Computed properties of Cu3AuI4 (P-43m)

Cu3AuI4 was built from AgAt (F-43m; itself a constructed crystal) by replacing Ag by Cu, then replacing At by I, then replacing 25% of the Cu by Au in an ordered pattern.

r2SCAN: meta-GGA DFT (our DFT code), gave the structure
HSE06: hybrid DFT (our DFT code), at the r2SCAN geometry
PBEsol: plane-wave DFT (our DFT code), relaxed for itself

Computing times, on virtual CPUs of a shared AMD EPYC server
Method | k-points | One run
r2SCAN (our DFT code) | 5×5×5 | 33 s on 1 CPU
r2SCAN (VASP) | 5×5×5 | not given
PBEsol (our DFT code) | 5×5×5 | 21 s on 1 CPU
rSCAN (VASP) | 5×5×5 | not given
HSE06 (our DFT code) | 3×3×3 | 35 s on 2 CPUs
B3LYP (our DFT code) | 3×3×3 | 36 s on 2 CPUs
One run is the wall time to compute the 8-atom cell from scratch, at fixed geometry with those k-points, plus any analysis of its bands, orbitals and charges, which differs between methods.

Spin-orbit coupling is left out of the properties listed below, though the crystal holds I. The formation energy's elemental references include the I2 molecule.

The crystal is cubic (P-43m). Its primitive cell in extended XYZ format, in Å:
8
Lattice="-6.1346 0 0 0 0 6.1346 0 6.1346 0" pbc="T T T"
Au 0 0 0
Cu 0 3.067 3.067
Cu -3.067 3.067 0
Cu -3.067 0 3.067
I -1.603 4.532 4.532
I -1.603 1.603 1.603
I -4.532 1.603 4.532
I -4.532 4.532 1.603

Cu has 4 I at 2.62 Å; Au has 4 I at 2.78 Å.

Property | r2SCAN | HSE06 | PBEsol
Band gap (eV) | 1.07 | 2.00 | 0.65
Formation energy (eV/atom) | −0.234 | n/a | −0.207
Volume per atom (Å³) | 28.86 | n/a | 27.68
Bulk modulus (GPa) | n/a | n/a | 48
Harmonic-mean electron mass (m_e) | 0.157 | n/a | 0.104
Harmonic-mean hole mass (m_e) | 0.41 | n/a | 0.28

In r2SCAN the gap is direct in this ordered cell; the valence edge is mainly I p and Cu d; the conduction edge is mainly Cu s, Au s and I s.

At 0 K, PBEsol finds no imaginary vibration at the zone centre. Its r2SCAN energy of mixing from CuI and AuI in the F-43m structure is +6 meV/atom.